Relaxed surfaces of ZrHfO4 (Pban)

Miller indices refer to the conventional cell with roughly a = 5.2 Å, b = 5.1 Å, c = 5.1 Å. A slab's termination, or an adsorbate's site, needn't be the most stable one. Unless it was free, the lattice is the bulk crystal's, which may come from another functional.

A (100) slab (4 Hf, 16 O and 4 Zr atoms), relaxed in r2SCAN with the first 8 atoms held:
24
Lattice="5.0763 0 0 0 5.0751 0 0 0 24.8727" pbc="T T F"
Zr 2.538 0 11.133
Hf 0 2.538 11.133
O 3.824 1.272 12.158
O 1.252 3.803 12.158
O 1.286 1.272 12.715
O 3.79 3.803 12.715
Zr 0 0 13.74
Hf 2.538 2.538 13.74
O 1.289 1.287 7.552
O 3.788 3.788 7.552
Zr 0 0 8.443
Hf 2.538 2.538 8.533
O 3.822 1.248 9.421
O 1.255 3.827 9.421
O 1.302 1.316 10.161
O 3.775 3.759 10.161
O 3.84 1.316 14.711
O 1.236 3.759 14.711
O 1.284 1.248 15.452
O 3.793 3.827 15.452
Hf 0 2.538 16.34
Zr 2.538 0 16.429
O 3.827 1.287 17.32
O 1.249 3.788 17.32

A (111) slab (8 Hf, 32 O and 8 Zr atoms), relaxed in r2SCAN:
48
Lattice="7.1782 0 0 3.59 6.3308 0 0 0 25.687" pbc="T T F"
O 1.501 1.006 7.476
O 5.386 1.125 7.656
O 7.211 4.722 7.713
O 3.547 4.552 7.82
Hf 8.946 5.525 8.397
Zr 5.407 5.557 8.397
Hf 7.22 2.123 8.503
Zr 3.717 2.406 8.559
O 1.784 3.08 9.081
O 5.481 3.26 9.058
O 3.464 0.479 9.316
O 7.155 0.348 9.403
O 8.86 5.297 10.428
O 5.391 5.332 10.537
O 3.664 2.622 10.715
O 7.164 2.5 10.784
Zr 8.976 3.423 11.317
Hf 5.446 3.465 11.347
Hf 3.579 0.19 11.362
Zr 7.218 0.244 11.457
O 1.842 1.159 11.949
O 5.349 1.052 11.98
O 7.188 4.663 12.242
O 3.545 4.678 12.267
O 5.425 3.237 13.42
O 8.96 3.252 13.445
O 3.537 0.425 13.738
O 7.208 0.532 13.707
Zr 5.34 1.34 14.23
Hf 1.801 1.394 14.325
Hf 3.524 4.45 14.34
Zr 7.172 4.492 14.37
O 8.983 5.415 14.903
O 5.306 5.293 14.972
O 3.579 2.583 15.15
O 7.288 2.618 15.259
O 5.403 1.236 16.284
O 1.916 1.105 16.371
O 3.489 4.654 16.629
O 7.186 4.835 16.606
Zr 5.252 5.509 17.128
Hf 8.928 5.792 17.184
Zr 3.563 2.358 17.29
Hf 7.202 2.39 17.29
O 5.422 3.363 17.867
O 7.172 0.459 18.031
O 8.936 3.192 17.974
O 3.879 0.578 18.211

A (201) slab (10 Hf, 40 O and 10 Zr atoms), relaxed in r2SCAN with the first 24 atoms held:
60
Lattice="5.0763 0 0 0 11.4116 0 0 0 26.1008" pbc="T T F"
O 3.79 1.468 10.976
O 3.824 7.174 10.976
Hf 0 5.58 11.31
Hf 2.538 11.285 11.31
O 3.824 3.985 11.643
O 3.79 9.691 11.643
O 1.286 3.73 12.139
O 1.252 9.436 12.139
Zr 0 2.131 12.469
Zr 2.538 7.837 12.469
O 1.286 0.531 12.8
O 1.252 6.237 12.8
O 3.824 0.276 13.296
O 3.79 5.982 13.296
Hf 2.538 4.388 13.629
Hf 0 10.094 13.629
O 3.79 2.793 13.962
O 3.824 8.499 13.962
O 1.252 2.539 14.458
O 1.286 8.244 14.458
Zr 2.538 0.939 14.789
Zr 0 6.645 14.789
O 1.286 5.045 15.119
O 1.252 10.751 15.119
O 1.09 0.116 7.408
O 1.448 5.821 7.408
Zr 0.31 4.376 8.128
Zr 2.229 10.082 8.128
O 1.458 2.787 8.271
O 1.08 8.493 8.271
O 4.046 2.664 8.615
O 3.569 8.37 8.615
Hf 0.186 1.062 8.922
Hf 2.352 6.768 8.922
O 3.866 5.296 9.156
O 3.748 11.002 9.156
O 1.32 4.857 9.849
O 1.219 10.563 9.849
Zr 2.665 3.148 10.053
Zr 4.95 8.854 10.053
O 1.318 1.626 10.513
O 1.22 7.332 10.513
O 3.869 4.897 15.571
O 3.745 10.603 15.571
Hf 0.118 3.409 16.029
Hf 2.42 9.114 16.029
O 3.935 1.678 16.244
O 3.68 7.384 16.244
O 1.453 1.117 16.952
O 1.085 6.823 16.952
Zr 2.697 5.442 17.184
Zr 4.918 11.147 17.184
O 1.535 3.761 17.448
O 1.003 9.467 17.448
O 4.031 3.751 17.806
O 3.584 9.457 17.806
Hf 2.91 2.134 17.925
Hf 4.705 7.84 17.925
O 4.044 0.72 18.694
O 3.57 6.426 18.694

A (210) slab (10 Hf, 40 O and 10 Zr atoms), relaxed in r2SCAN with the first 24 atoms held:
60
Lattice="5.0751 0 0 0 11.4138 0 0 0 26.1167" pbc="T T F"
O 3.803 4.22 10.995
O 3.803 9.957 10.979
Hf 2.538 0.125 11.319
Zr 0 5.832 11.319
O 3.803 7.444 11.643
O 3.803 1.707 11.658
O 1.272 1.992 12.139
O 1.272 7.669 12.154
Hf 2.538 3.574 12.478
Zr 0 9.281 12.478
O 1.272 5.157 12.818
O 1.272 10.893 12.803
O 3.803 5.441 13.299
O 3.803 11.118 13.314
Zr 0 1.317 13.638
Hf 2.538 7.024 13.638
O 3.803 2.929 13.962
O 3.803 8.606 13.978
O 1.272 3.154 14.474
O 1.272 8.89 14.458
Zr 0 4.766 14.798
Hf 2.538 10.473 14.798
O 1.272 0.641 15.137
O 1.272 6.378 15.122
O 1.501 5.594 7.416
O 1.118 11.317 7.412
Zr 0.351 7.024 8.142
Hf 2.224 1.343 8.176
O 1.075 2.933 8.294
O 1.492 8.625 8.282
O 3.561 3.016 8.626
O 4.067 8.704 8.645
Hf 2.371 4.64 8.94
Zr 0.193 10.349 8.911
O 3.74 0.407 9.153
O 3.947 6.05 9.169
O 1.227 0.858 9.858
O 1.387 6.566 9.861
Zr 4.953 2.568 10.067
Hf 2.668 8.286 10.065
O 1.218 4.087 10.527
O 1.336 9.783 10.523
O 3.739 0.815 15.593
O 3.857 6.511 15.59
Zr 0.122 8.03 16.05
Hf 2.407 2.312 16.051
O 3.688 4.032 16.256
O 3.848 9.74 16.259
O 1.128 4.548 16.947
O 1.335 10.191 16.964
Zr 4.882 0.249 17.206
Hf 2.704 5.958 17.176
O 1.008 1.894 17.472
O 1.514 7.582 17.49
O 3.584 1.973 17.835
O 4 7.664 17.822
Hf 2.851 9.255 17.94
Zr 4.724 3.573 17.974
O 3.574 5.004 18.7
O 3.958 10.695 18.704
